Relaxed point defects in Sn2NaK3S6 (C2/m)

Each is one defect in a periodic cell, named by the atoms that it adds and removes. Nearby atoms may have rearranged, and its site needn't be the most stable one. Unless it was free, the lattice is the bulk crystal's, which may come from another functional.

S in place of one K atom (K11Na4S25Sn8, charge -3), relaxed in r2SCAN+rVV10:
48
Lattice="5.6543 -5.8503 -7.2403 5.6543 5.8503 -7.2403 7.8545 -5.8503 7.2815" pbc="T T T"
K 13.447 -1.787 -10.875
S 9.326 0.157 -10.303
S 7.654 -3.897 -8.783
S 14.62 -3.781 -8.749
S 8.094 0.283 -8.669
S 11.42 -2.199 -8.65
Na 8.978 -5.783 -7.212
Sn 12.421 -3.926 -7.23
Na 5.628 -0.031 -7.197
Na 12.397 -0.027 -7.182
Sn 9.085 -2.032 -7.143
Sn 9.118 2.042 -7.084
S 16.898 -3.764 -5.93
S 6.442 -5.874 -5.805
S 13.44 -5.889 -5.846
S 13.659 -2.126 -5.789
S 6.834 2.083 -5.81
S 6.608 -2.16 -5.677
S 10.368 -3.933 -5.64
S 10.103 0.198 -5.628
K 14.727 -4.002 -3.662
K 7.832 -0.054 -3.664
K 14.829 -7.605 -3.592
K 11.366 -5.892 -3.553
K 7.733 -4.131 -3.624
K 4.367 -2.106 -3.575
K 11.254 -1.841 -3.634
K 4.444 1.948 -3.554
S 12.354 -3.782 -1.467
S 8.916 -2.166 -1.492
S 12.363 -7.89 -1.445
S 9.172 -5.857 -1.405
S 2.171 -2.032 -1.394
S 5.784 -0.044 -1.42
S 12.494 -0.043 -1.436
S 5.625 -3.71 -1.307
Sn 13.485 -9.749 0.022
Sn 10.144 -7.836 -0.044
Sn 10.163 -3.911 0.002
Sn 6.779 -1.951 0.021
Sn 13.502 -1.951 -0.001
Na 10.129 -0.052 -0.048
S 11.097 -5.865 1.439
S 11.335 -2.157 1.376
S 8.019 -3.718 1.493
S 4.569 -1.983 1.518
K 8.952 -5.915 3.609
K 5.712 -3.912 3.682

S in place of one K atom (K11Na4S25Sn8, charge +2, atomic moments summing to 0.7 μB), relaxed in r2SCAN+rVV10:
48
Lattice="5.6543 -5.8503 -7.2403 5.6543 5.8503 -7.2403 7.8545 -5.8503 7.2815" pbc="T T T"
K 13.482 -1.824 -10.813
K 10.159 -0.093 -10.814
S 14.486 -3.854 -8.759
S 11.164 -2.199 -8.662
S 7.809 -3.777 -8.639
S 8.084 -0.008 -8.597
S 7.788 3.592 -8.485
Sn 9.332 1.849 -7.394
Na 15.733 -5.776 -7.255
Na 9.011 -5.874 -7.196
Sn 5.698 -3.863 -7.224
Sn 12.313 -3.939 -7.201
Sn 9.036 -2.026 -7.228
Na 12.435 -0.08 -7.199
S 6.562 -5.872 -5.807
S 13.373 -5.839 -5.781
S 13.685 -2.165 -5.79
S 6.866 -2.121 -5.774
S 9.953 -0.002 -5.812
S 10.23 -3.751 -5.722
S 6.357 2.065 -5.559
S 4.637 1.695 -4.541
K 11.252 -5.887 -3.592
K 7.957 -4.087 -3.617
K 11.305 -1.8 -3.609
K 4.491 -1.745 -3.559
K 7.763 -0.02 -3.64
K 14.679 -7.718 -3.548
K 14.648 -4.058 -3.547
S 5.69 -3.761 -1.506
S 8.9 -2.056 -1.465
S 12.264 -7.976 -1.392
S 12.538 0.053 -1.391
S 12.271 -3.713 -1.342
S 5.756 -0.037 -1.343
S 9.302 -5.905 -1.204
Sn 10.043 -8.111 -0.136
Na 13.529 -5.928 -0.05
Sn 10.054 -3.729 -0.037
Sn 6.762 -1.893 0.05
Sn 13.397 -1.833 -0.004
S 7.968 -3.73 1.446
S 4.549 -2.201 1.442
S 11.235 -1.954 1.439
S 11.346 -9.527 1.484
S 11.339 -5.431 1.653
K 5.625 -4.057 3.62
K 9.089 -5.865 3.71

S in place of one K atom (K11Na4S25Sn8, charge +4, atomic moments summing to 0.6 μB), loosely relaxed in r2SCAN+rVV10:
48
Lattice="5.6543 -5.8503 -7.2403 5.6543 5.8503 -7.2403 7.8545 -5.8503 7.2815" pbc="T T T"
K 13.545 -1.814 -10.828
K 10.19 0.059 -10.784
S 14.477 -3.891 -8.761
S 11.119 -2.24 -8.656
S 7.827 -3.782 -8.64
S 8.072 -0.004 -8.555
S 7.858 3.601 -8.582
Sn 9.371 1.829 -7.417
Sn 12.368 -4.027 -7.155
Sn 5.68 -3.866 -7.206
Sn 8.944 -2.055 -7.155
S 13.652 -2.159 -5.854
S 10.029 -0.066 -5.866
S 6.571 -5.899 -5.836
S 13.401 -5.915 -5.77
S 10.258 -3.771 -5.738
S 6.825 -2.147 -5.735
S 6.305 2.171 -5.512
S 4.404 2.118 -4.722
K 7.811 -0.024 -3.687
K 11.271 -5.892 -3.6
K 7.986 -4.103 -3.639
K 14.609 -4.069 -3.558
K 11.314 -1.823 -3.607
K 4.481 -1.721 -3.582
K 14.577 -7.708 -3.457
S 5.718 -3.722 -1.524
S 8.914 -2.056 -1.455
S 5.795 -0.001 -1.383
S 12.517 0.039 -1.362
S 12.25 -7.962 -1.345
S 9.278 -5.963 -1.278
S 12.247 -3.673 -1.258
Sn 10.047 -8.177 -0.144
Sn 9.948 -3.856 -0.148
Sn 13.58 -1.81 -0.122
Na 6.824 -5.862 0.025
Na 13.505 -5.91 0.036
Sn 6.756 -1.912 0.044
Na 3.395 -0.027 0.029
Na 10.086 0.025 -0.012
S 8.007 -3.725 1.44
S 4.543 -2.224 1.418
S 11.331 -9.575 1.5
S 11.283 -5.336 1.707
S 11.323 -2.107 1.74
K 5.642 -4.061 3.619
K 9.05 -5.888 3.708

S in place of one K atom (K11Na4S25Sn8, charge -2, atomic moments summing to 0.7 μB), relaxed in r2SCAN+rVV10:
48
Lattice="5.6543 -5.8503 -7.2403 5.6543 5.8503 -7.2403 7.8545 -5.8503 7.2815" pbc="T T T"
K 13.384 -1.765 -10.853
S 9.348 0.094 -10.313
S 7.745 -3.814 -8.725
S 14.58 -3.746 -8.732
S 7.831 3.769 -8.65
S 11.321 -2.168 -8.604
S 8.183 0.135 -8.645
Na 8.977 -5.818 -7.21
Sn 12.412 -3.913 -7.225
Na 12.408 -0.016 -7.174
Sn 9.091 -2.049 -7.124
Sn 9.111 2.035 -7.099
S 6.46 -5.866 -5.83
S 13.409 -5.866 -5.84
S 13.654 -2.133 -5.771
S 6.847 2.082 -5.815
S 10.285 -3.871 -5.667
S 6.73 -2.128 -5.749
S 10.055 0.096 -5.676
K 14.801 -7.614 -3.616
K 11.325 -5.872 -3.567
K 7.702 -4.125 -3.605
K 14.743 -4.043 -3.641
K 4.431 -2.059 -3.596
K 11.272 -1.848 -3.614
K 7.837 -0.033 -3.63
K 4.471 1.959 -3.584
S 12.356 -7.911 -1.461
S 12.351 -3.782 -1.469
S 8.912 -2.156 -1.483
S 9.169 -5.857 -1.401
S 5.77 -0.027 -1.402
S 12.526 -0.022 -1.446
S 5.611 -3.706 -1.304
Sn 13.489 -9.75 0.003
Sn 10.144 -7.82 -0.03
Sn 10.153 -3.91 -0.003
Sn 13.497 -1.957 -0.005
Sn 6.777 -1.949 0.028
Na 10.134 -0.029 -0.042
Na 13.473 -5.868 0.06
S 11.279 -9.591 1.324
S 11.102 -5.862 1.435
S 11.328 -2.154 1.362
S 8.009 -3.72 1.496
S 4.56 -2.015 1.53
K 8.996 -5.882 3.631
K 5.664 -3.958 3.661

S in place of one Na atom (K12Na3S25Sn8, charge +1), loosely relaxed in r2SCAN+rVV10:
48
Lattice="5.6543 -5.8503 -7.2403 5.6543 5.8503 -7.2403 7.8545 -5.8503 7.2815" pbc="T T T"
K 10.127 -0.011 -10.864
K 13.673 -1.608 -10.813
S 11.302 -2.098 -8.76
S 14.513 -3.765 -8.737
S 7.817 3.76 -8.682
S 7.83 -3.656 -8.63
S 8.034 0.032 -8.571
Sn 9.219 -1.882 -7.428
Na 9.013 -5.837 -7.228
Sn 12.408 -3.918 -7.239
Sn 9.041 1.991 -7.212
Sn 5.701 3.886 -7.219
S 5.41 -0.338 -6.426
S 13.373 -5.827 -5.831
S 6.578 -5.749 -5.837
S 16.919 -3.844 -5.81
S 10.193 -3.681 -5.838
S 13.644 -2.105 -5.805
S 6.45 -2.01 -5.761
S 9.976 -0.054 -5.839
S 7.049 2.383 -5.684
K 7.786 0.062 -3.722
K 4.593 1.784 -3.694
K 11.317 -5.839 -3.569
K 14.623 -4.031 -3.569
K 7.855 -3.946 -3.633
K 11.314 -1.869 -3.616
K 14.61 -7.613 -3.539
K 4.414 -1.977 -3.447
S 12.194 -8.123 -1.522
S 8.891 -2.005 -1.517
S 5.588 -3.785 -1.372
S 12.586 -0.079 -1.43
S 5.773 -0.003 -1.407
S 9.239 -5.762 -1.322
S 12.338 -3.777 -1.334
Sn 10.104 -7.957 -0.069
Sn 10.118 -3.683 -0.138
Sn 13.385 -9.813 -0.044
Na 6.811 -5.832 0.049
Sn 6.748 -1.928 0.016
Na 10.127 -0.015 -0.029
S 8.086 -3.705 1.445
S 11.292 -6.158 1.461
S 4.659 -2.099 1.455
S 11.35 -2.131 1.464
K 5.608 -4.151 3.549
K 9.095 -5.793 3.649

S in place of one Na atom (K12Na3S25Sn8, charge +3), loosely relaxed in r2SCAN+rVV10:
48
Lattice="5.6543 -5.8503 -7.2403 5.6543 5.8503 -7.2403 7.8545 -5.8503 7.2815" pbc="T T T"
K 13.516 -1.86 -10.908
K 10.114 -0.002 -10.852
S 14.544 -3.773 -8.713
S 11.29 -2.081 -8.689
S 8.051 -0.001 -8.57
S 7.75 -3.652 -8.506
S 7.753 3.651 -8.513
Sn 9.212 -1.89 -7.325
Sn 9.214 1.892 -7.331
Na 9.007 -5.852 -7.175
Sn 12.414 -3.917 -7.218
S 5.628 0.005 -6.701
S 6.528 -5.859 -5.837
S 13.337 -5.851 -5.805
S 10.196 -3.675 -5.793
S 13.71 -2.114 -5.765
S 6.546 -1.654 -5.773
S 9.988 0.002 -5.821
S 6.544 1.673 -5.776
K 7.853 -3.983 -3.678
K 11.218 -5.853 -3.62
K 14.619 -4.069 -3.55
K 11.301 -1.827 -3.637
K 14.617 -7.633 -3.547
K 4.376 -1.875 -3.467
K 7.95 0.003 -3.513
K 4.374 1.873 -3.466
S 8.89 -2.084 -1.473
S 12.537 -0.009 -1.484
S 12.276 -7.945 -1.396
S 5.637 -3.771 -1.448
S 12.276 -3.763 -1.398
S 5.761 -0.001 -1.365
S 9.227 -5.853 -1.304
Sn 13.354 -9.81 -0.053
Sn 10.091 -7.939 -0.084
Sn 10.095 -3.767 -0.082
Sn 6.764 -1.936 0.022
Sn 13.36 -1.911 -0.044
Na 10.091 -0.004 0.005
Na 6.82 -5.85 0.072
S 11.326 -9.598 1.444
S 11.482 -5.849 1.4
S 4.543 -2.179 1.444
S 11.321 -2.103 1.445
S 8.057 -3.737 1.477
K 9.128 -5.852 3.641
K 5.649 -4.028 3.604

S in place of one Na atom (K12Na3S25Sn8, charge -1), relaxed in r2SCAN+rVV10:
48
Lattice="5.6543 -5.8503 -7.2403 5.6543 5.8503 -7.2403 7.8545 -5.8503 7.2815" pbc="T T T"
K 13.57 -1.777 -10.853
K 10.182 -0.002 -10.885
S 7.838 -3.765 -8.741
S 14.542 -3.796 -8.704
S 11.23 -2.107 -8.671
S 8.1 0 -8.643
Sn 5.672 -3.865 -7.263
Sn 9.055 -1.957 -7.273
Sn 9.05 1.956 -7.271
Sn 5.673 3.864 -7.262
Na 15.808 -5.851 -7.2
Sn 12.396 -3.911 -7.203
S 6.607 -5.85 -5.869
S 4.965 -0.017 -5.911
S 13.406 -5.851 -5.807
S 10.276 -3.774 -5.796
S 7.036 -2.248 -5.812
S 13.61 -2.127 -5.789
S 10.01 0 -5.826
S 7.031 2.251 -5.809
K 7.734 0.002 -3.767
K 14.643 -7.653 -3.566
K 11.323 -5.85 -3.564
K 7.914 -4.073 -3.613
K 14.643 -4.048 -3.565
K 4.504 -1.869 -3.571
K 11.246 -1.81 -3.616
K 4.503 1.856 -3.578
S 9.113 -5.85 -1.466
S 2.183 -2.085 -1.5
S 8.891 -2.056 -1.465
S 12.293 -7.977 -1.422
S 5.575 -3.75 -1.424
S 12.295 -3.726 -1.422
S 5.808 -0.002 -1.391
S 12.527 -0.002 -1.364
Sn 10.098 -7.889 -0.095
Sn 10.101 -3.813 -0.096
Na 6.767 -5.853 0.027
Sn 6.745 -1.942 0.037
Na 3.37 0.001 -0.002
S 10.836 -5.851 1.397
S 4.624 -2.077 1.442
S 11.353 -9.573 1.468
S 7.957 -3.725 1.452
S 11.355 -2.129 1.468
K 5.591 -4.043 3.624
K 8.922 -5.849 3.714

S in place of one Na atom (K12Na3S25Sn8, charge -3), relaxed in r2SCAN+rVV10:
48
Lattice="5.6543 -5.8503 -7.2403 5.6543 5.8503 -7.2403 7.8545 -5.8503 7.2815" pbc="T T T"
K 10.313 -0.068 -10.854
K 13.641 -1.72 -10.816
S 14.452 -3.862 -8.783
S 7.943 -3.823 -8.76
S 11.246 -2.115 -8.676
S 8.128 0.003 -8.692
S 7.837 3.742 -8.743
Sn 9.062 -2.002 -7.307
Sn 9.044 1.93 -7.275
Sn 5.675 3.892 -7.255
Na 15.804 -5.756 -7.192
Sn 12.459 -3.885 -7.195
S 6.706 -5.844 -5.894
S 6.974 -2.13 -5.923
S 4.781 -0.238 -5.931
S 13.394 -5.865 -5.788
S 10.251 -3.81 -5.809
S 10.005 -0.032 -5.847
S 7.032 2.282 -5.798
S 13.459 -2.158 -5.668
K 7.682 0.012 -3.8
K 14.815 -7.726 -3.652
K 7.85 -3.905 -3.694
K 4.634 1.858 -3.665
K 14.704 -4.067 -3.625
K 11.181 -1.867 -3.597
K 11.401 -5.914 -3.495
K 4.447 -1.908 -3.533
S 12.533 -8.179 -1.687
S 9.108 -5.592 -1.586
S 8.901 -1.949 -1.457
S 5.583 -3.766 -1.415
S 12.335 -3.716 -1.415
S 5.787 -0.024 -1.382
S 12.521 -0.047 -1.359
Sn 10.106 -3.756 -0.147
Sn 13.538 -9.731 -0.016
Sn 10.259 -7.826 -0.041
Na 6.847 -5.881 0.021
Sn 6.743 -1.932 0.037
Na 3.408 -0.031 -0.019
S 7.919 -3.69 1.426
S 4.612 -2.102 1.442
S 11.411 -2.013 1.444
S 11.532 -9.755 1.581
S 10.715 -5.422 1.635
K 5.515 -4.128 3.612
K 8.829 -5.89 3.734

S in place of one Na atom (K12Na3S25Sn8, charge +2, atomic moments summing to 0.7 μB), loosely relaxed in r2SCAN+rVV10:
48
Lattice="5.6543 -5.8503 -7.2403 5.6543 5.8503 -7.2403 7.8545 -5.8503 7.2815" pbc="T T T"
K 13.633 -1.688 -10.835
K 10.121 -0.008 -10.85
S 14.537 -3.772 -8.723
S 11.309 -2.084 -8.725
S 7.801 3.741 -8.65
S 7.789 -3.648 -8.582
S 8.036 0.01 -8.574
Sn 9.226 -1.877 -7.386
Na 9.012 -5.837 -7.219
Sn 12.404 -3.925 -7.232
Sn 9.045 1.966 -7.219
Sn 5.66 3.868 -7.243
S 5.459 -0.333 -6.701
S 6.568 -5.79 -5.828
S 13.364 -5.84 -5.832
S 16.955 -3.793 -5.806
S 10.192 -3.677 -5.821
S 13.674 -2.11 -5.785
S 6.494 -1.862 -5.783
S 9.978 -0.033 -5.827
S 6.925 2.226 -5.721
K 14.631 -7.621 -3.562
K 11.268 -5.834 -3.607
K 14.625 -4.052 -3.558
K 7.846 -3.965 -3.639
K 11.306 -1.853 -3.624
K 7.86 0.07 -3.635
K 4.539 1.846 -3.604
K 4.407 -1.947 -3.451
S 12.236 -8.054 -1.471
S 8.879 -2.031 -1.508
S 12.578 -0.069 -1.454
S 5.579 -3.787 -1.382
S 12.316 -3.779 -1.369
S 5.767 0.001 -1.399
S 9.26 -5.814 -1.291
Sn 13.387 -9.856 -0.05
Sn 10.083 -7.959 -0.063
Sn 10.113 -3.691 -0.126
Sn 6.731 -1.94 0.013
Na 10.127 -0.016 -0.018
Na 6.811 -5.831 0.064
S 11.436 -6.031 1.423
S 8.082 -3.716 1.449
S 4.61 -2.118 1.458
S 11.346 -2.126 1.452
K 9.128 -5.817 3.632
K 5.64 -4.106 3.56

S in place of one Na atom (K12Na3S25Sn8, charge -2, atomic moments summing to 0.7 μB), loosely relaxed in r2SCAN+rVV10:
48
Lattice="5.6543 -5.8503 -7.2403 5.6543 5.8503 -7.2403 7.8545 -5.8503 7.2815" pbc="T T T"
K 10.242 -0.031 -10.875
K 13.616 -1.727 -10.836
S 7.888 -3.787 -8.765
S 14.477 -3.849 -8.767
S 11.238 -2.122 -8.695
S 8.117 0.012 -8.665
S 7.837 3.759 -8.738
Sn 9.078 -1.976 -7.306
Sn 9.048 1.947 -7.266
Sn 5.678 3.898 -7.26
Na 15.815 -5.803 -7.205
Sn 12.419 -3.915 -7.207
S 6.655 -5.818 -5.886
S 7.033 -2.171 -5.874
S 4.967 -0.247 -5.917
S 13.415 -5.86 -5.8
S 10.269 -3.797 -5.805
S 10.019 -0.007 -5.838
S 7.032 2.305 -5.797
S 13.52 -2.147 -5.736
K 7.71 0.019 -3.792
K 7.889 -3.977 -3.65
K 4.575 1.821 -3.659
K 14.722 -7.674 -3.597
K 14.677 -4.049 -3.597
K 11.213 -1.831 -3.609
K 11.361 -5.862 -3.542
K 4.459 -1.904 -3.525
S 12.395 -8.043 -1.543
S 9.119 -5.708 -1.522
S 8.907 -2.008 -1.458
S 5.591 -3.759 -1.413
S 12.334 -3.712 -1.421
S 5.8 -0.023 -1.394
S 12.536 -0.009 -1.373
Sn 10.132 -7.877 -0.085
Sn 10.128 -3.794 -0.118
Sn 13.533 -9.699 -0.012
Na 6.804 -5.866 0.012
Sn 6.759 -1.938 0.036
Na 3.392 -0.013 -0.02
S 7.965 -3.713 1.441
S 4.63 -2.09 1.44
S 11.442 -9.648 1.517
S 10.839 -5.694 1.483
S 11.383 -2.078 1.461
K 5.57 -4.074 3.619
K 8.894 -5.87 3.697

S in place of one Sn atom (K12Na4S25Sn7, charge +2), relaxed in r2SCAN+rVV10:
48
Lattice="5.6543 -5.8503 -7.2403 5.6543 5.8503 -7.2403 7.8545 -5.8503 7.2815" pbc="T T T"
K 13.539 -1.763 -10.82
K 10.183 -0.025 -10.82
S 14.598 -3.726 -8.659
S 11.149 -2.165 -8.68
S 7.801 3.765 -8.669
S 7.594 -3.791 -8.56
S 8.033 -0.029 -8.624
Sn 12.407 -3.925 -7.223
Sn 9.02 -1.972 -7.24
Na 12.406 -0.049 -7.223
Sn 9.025 1.968 -7.232
S 6.533 -5.635 -5.937
S 6.698 -2.302 -5.917
S 13.383 -5.854 -5.817
S 10.216 -3.724 -5.786
S 13.664 -2.163 -5.768
S 9.894 -0.027 -5.805
S 6.869 2.197 -5.77
K 14.673 -7.693 -3.621
K 11.302 -5.825 -3.637
K 14.672 -4.062 -3.567
K 7.904 -4.025 -3.576
K 4.488 -1.842 -3.583
K 11.276 -1.765 -3.624
K 7.858 0.028 -3.569
K 4.49 1.788 -3.642
S 9.268 -5.878 -1.398
S 5.533 -3.766 -1.407
S 12.289 -3.654 -1.439
S 8.924 -2.108 -1.424
S 5.777 -0.003 -1.39
S 12.458 -8.151 -1.295
S 12.628 0.213 -1.272
S 13.506 -9.732 0.038
Sn 10.143 -7.825 0.036
Na 13.505 -5.8 0.033
Sn 10.136 -3.88 0.026
Sn 6.752 -1.962 0.017
Sn 13.505 -1.934 0.036
Na 3.388 -0.006 0.018
Na 10.12 -0.006 0.019
S 11.564 -9.641 1.362
S 11.126 -5.877 1.418
S 7.972 -3.764 1.441
S 4.58 -2.11 1.457
S 11.36 -2.085 1.464
K 8.975 -5.876 3.614
K 5.603 -4.024 3.61

S in place of one Sn atom (K12Na4S25Sn7, charge +1, atomic moments summing to 0.6 μB), relaxed in r2SCAN+rVV10:
48
Lattice="5.6543 -5.8503 -7.2403 5.6543 5.8503 -7.2403 7.8545 -5.8503 7.2815" pbc="T T T"
K 13.533 -1.773 -10.839
K 10.176 -0.014 -10.839
S 14.583 -3.73 -8.667
S 11.155 -2.151 -8.673
S 7.813 3.757 -8.674
S 7.663 -3.772 -8.592
S 8.048 -0.016 -8.633
Na 9.034 -5.849 -7.224
Sn 12.407 -3.91 -7.223
Sn 9.002 -1.98 -7.235
Na 12.405 -0.038 -7.226
Sn 9.02 1.963 -7.231
S 6.559 -5.701 -5.903
S 6.744 -2.25 -5.882
S 13.378 -5.853 -5.818
S 10.231 -3.73 -5.778
S 13.656 -2.148 -5.774
S 9.919 -0.025 -5.811
S 6.859 2.17 -5.782
K 14.663 -7.689 -3.605
K 11.305 -5.841 -3.612
K 14.679 -4.051 -3.58
K 7.902 -4.029 -3.59
K 4.498 -1.839 -3.599
K 11.281 -1.773 -3.606
K 7.856 0.011 -3.592
K 4.483 1.797 -3.629
S 9.24 -5.875 -1.394
S 5.538 -3.758 -1.411
S 12.301 -3.68 -1.426
S 8.924 -2.112 -1.423
S 5.782 -0.002 -1.387
S 12.413 -8.102 -1.327
S 12.603 0.148 -1.304
S 13.509 -9.727 0.038
Sn 10.158 -7.831 0.031
Na 13.505 -5.826 0.033
Sn 10.141 -3.887 0.025
Sn 6.753 -1.961 0.018
Sn 13.507 -1.915 0.038
Na 10.127 0.002 0.018
S 11.496 -9.621 1.389
S 11.113 -5.866 1.427
S 7.968 -3.758 1.444
S 4.582 -2.112 1.457
S 11.347 -2.092 1.468
K 8.984 -5.865 3.632
K 5.604 -4.029 3.624

K in place of one S atom (K13Na4S23Sn8, charge +1), relaxed in r2SCAN+rVV10:
48
Lattice="5.6543 -5.8503 -7.2403 5.6543 5.8503 -7.2403 7.8545 -5.8503 7.2815" pbc="T T T"
K 13.539 -1.874 -10.848
K 10.19 -0.061 -10.766
S 7.642 -3.96 -8.751
S 14.726 -3.698 -8.574
S 11.233 -2.18 -8.552
S 8.035 0.06 -8.644
S 7.69 3.716 -8.581
Na 9.043 -5.849 -7.223
Sn 9.036 1.905 -7.229
Sn 5.603 3.776 -7.176
Sn 12.504 -3.973 -7.149
Sn 9.164 -2.06 -7.036
S 6.55 -5.886 -5.849
S 13.468 -5.948 -5.814
S 13.719 -2.13 -5.762
K 6.24 -1.325 -5.806
S 6.79 1.97 -5.751
S 10.472 -3.993 -5.675
S 10.083 0.176 -5.731
K 11.245 -1.805 -3.797
K 7.992 -4.106 -3.66
K 14.738 -7.7 -3.554
K 11.35 -6 -3.59
K 14.657 -4.047 -3.619
K 4.434 1.853 -3.511
K 8.166 0.21 -3.382
K 4.166 -1.765 -3.291
S 5.562 -3.748 -1.476
S 12.138 -3.58 -1.539
S 8.874 -2.129 -1.469
S 12.37 -0.208 -1.475
S 9.219 -5.868 -1.379
S 5.87 -0.01 -1.445
S 12.422 -7.944 -1.329
Na 13.372 -5.489 -0.485
Sn 13.376 -10.107 -0.278
Na 6.774 -5.857 0.025
Sn 10.081 -3.861 -0.013
Sn 6.745 -1.983 -0.015
Sn 10.203 -7.758 0.074
Na 10.136 -0.04 0.066
S 11.201 -5.817 1.427
S 7.994 -3.751 1.449
S 4.564 -2.099 1.4
S 11.634 -9.493 1.514
S 11.334 -2.136 1.487
K 8.916 -5.914 3.57
K 5.738 -3.897 3.63

K in place of one S atom (K13Na4S23Sn8, charge +3), relaxed in r2SCAN+rVV10:
48
Lattice="5.6543 -5.8503 -7.2403 5.6543 5.8503 -7.2403 7.8545 -5.8503 7.2815" pbc="T T T"
K 13.64 -1.872 -10.925
K 10.141 -0.036 -10.848
S 11.449 -2.121 -8.766
S 14.741 -3.709 -8.56
S 8.056 -0.106 -8.576
S 7.701 3.681 -8.61
S 7.756 -3.648 -8.413
Sn 9.453 -1.944 -7.455
Sn 12.57 -3.966 -7.169
Sn 9.003 1.944 -7.228
S 6.553 -5.89 -5.857
S 10.262 -3.728 -5.87
K 6.48 -1.379 -5.87
S 13.383 -5.916 -5.78
S 9.861 -0.093 -5.809
S 6.812 1.952 -5.791
S 13.676 -2.126 -5.731
K 11.241 -1.818 -3.736
K 14.672 -7.729 -3.574
K 11.24 -5.871 -3.638
K 14.67 -4.086 -3.603
K 4.475 1.83 -3.57
K 7.883 -4.153 -3.549
K 4.24 -1.772 -3.303
K 8.116 0.221 -3.317
S 12.156 -3.587 -1.526
S 12.453 -0.171 -1.475
S 9.218 -5.867 -1.354
S 5.506 -3.803 -1.415
S 8.858 -2.137 -1.443
S 5.827 0.016 -1.382
S 12.381 -7.986 -1.337
Na 13.302 -5.537 -0.439
Sn 13.286 -10.073 -0.162
Sn 10.086 -3.881 0.008
Sn 6.747 -1.997 0.003
Na 3.37 -0.037 0.047
Sn 10.175 -7.748 0.088
Na 6.813 -5.844 0.063
Sn 13.448 -2.07 0.095
Na 10.119 -0.065 0.081
S 11.225 -5.854 1.435
S 4.581 -2.164 1.436
S 7.977 -3.758 1.472
S 11.324 -2.15 1.484
S 11.568 -9.487 1.558
K 9.02 -5.835 3.634
K 5.684 -4.014 3.614

K in place of one S atom (K13Na4S23Sn8, charge -1), relaxed in r2SCAN+rVV10:
48
Lattice="5.6543 -5.8503 -7.2403 5.6543 5.8503 -7.2403 7.8545 -5.8503 7.2815" pbc="T T T"
K 10.147 0.05 -10.89
K 13.607 -2.019 -10.799
S 7.998 -4.108 -9.033
S 8.05 0.05 -8.768
S 11.226 -2.151 -8.602
S 7.665 3.634 -8.555
S 14.677 -3.74 -8.548
Sn 5.958 -4.084 -7.367
Sn 8.988 -2.194 -7.286
Na 12.346 0.017 -7.252
Sn 9.002 1.846 -7.228
Na 15.877 -5.772 -7.109
Sn 12.446 -3.919 -7.143
Sn 5.59 3.824 -7.144
S 13.43 -5.934 -5.815
S 13.58 -2.066 -5.789
S 10.029 0.123 -5.752
S 6.796 1.835 -5.785
S 6.689 -6.188 -5.676
S 10.39 -3.952 -5.682
K 6.033 -1.364 -5.674
K 7.911 -4.119 -3.693
K 11.223 -1.748 -3.721
K 4.626 1.92 -3.656
K 11.276 -5.947 -3.601
K 14.536 -4.012 -3.636
K 14.679 -7.762 -3.529
K 8.146 0.179 -3.392
K 4.034 -1.589 -3.23
S 5.52 -3.691 -1.517
S 12.125 -3.566 -1.514
S 8.869 -2.114 -1.477
S 12.302 -7.843 -1.39
S 9.147 -5.858 -1.379
S 5.864 0.004 -1.426
S 12.554 -0.054 -1.328
Na 13.407 -5.515 -0.526
Sn 10.055 -3.87 -0.021
Sn 6.731 -1.972 -0.011
Na 3.391 -0.065 0.039
Sn 10.202 -7.796 0.097
S 11.123 -5.754 1.416
S 7.945 -3.749 1.431
S 4.58 -2.143 1.415
S 11.279 -2.115 1.478
S 11.31 -9.369 1.708
K 8.86 -5.933 3.543
K 5.731 -3.947 3.697

K in place of one S atom (K13Na4S23Sn8, charge +2, atomic moments summing to 0.7 μB), relaxed in r2SCAN+rVV10:
48
Lattice="5.6543 -5.8503 -7.2403 5.6543 5.8503 -7.2403 7.8545 -5.8503 7.2815" pbc="T T T"
K 13.69 -1.931 -10.913
K 10.12 -0.027 -10.871
S 11.513 -2.094 -8.78
S 7.95 -3.662 -8.595
S 14.712 -3.727 -8.558
S 8.051 -0.09 -8.621
S 7.709 3.677 -8.61
Sn 9.465 -1.997 -7.55
Sn 12.559 -3.955 -7.162
Sn 8.993 1.919 -7.247
S 10.274 -3.713 -5.853
K 6.554 -1.323 -5.925
S 6.609 -6.038 -5.76
S 13.369 -5.918 -5.78
S 9.831 -0.143 -5.843
S 6.817 1.919 -5.813
S 13.644 -2.098 -5.738
K 11.258 -1.762 -3.7
K 14.636 -7.723 -3.564
K 11.213 -5.856 -3.641
K 7.87 -4.167 -3.566
K 14.593 -4.066 -3.587
K 4.551 1.845 -3.598
K 4.236 -1.788 -3.34
K 8.105 0.203 -3.32
S 12.147 -3.566 -1.524
S 12.309 -7.934 -1.375
S 5.509 -3.801 -1.427
S 8.855 -2.145 -1.438
S 12.521 -0.088 -1.388
S 5.819 0.006 -1.379
S 9.203 -5.86 -1.341
Na 13.269 -5.547 -0.475
Sn 13.352 -9.979 0.025
Sn 10.095 -3.891 0.021
Sn 6.739 -1.999 0.003
Na 3.363 -0.029 0.048
Sn 10.182 -7.771 0.098
Na 6.801 -5.832 0.059
Sn 13.447 -2.046 0.106
Na 10.131 -0.049 0.089
S 11.216 -5.848 1.446
S 4.583 -2.194 1.435
S 7.969 -3.762 1.473
S 11.305 -2.154 1.492
S 11.328 -9.539 1.614
K 5.693 -4.028 3.648
K 9.041 -5.813 3.665
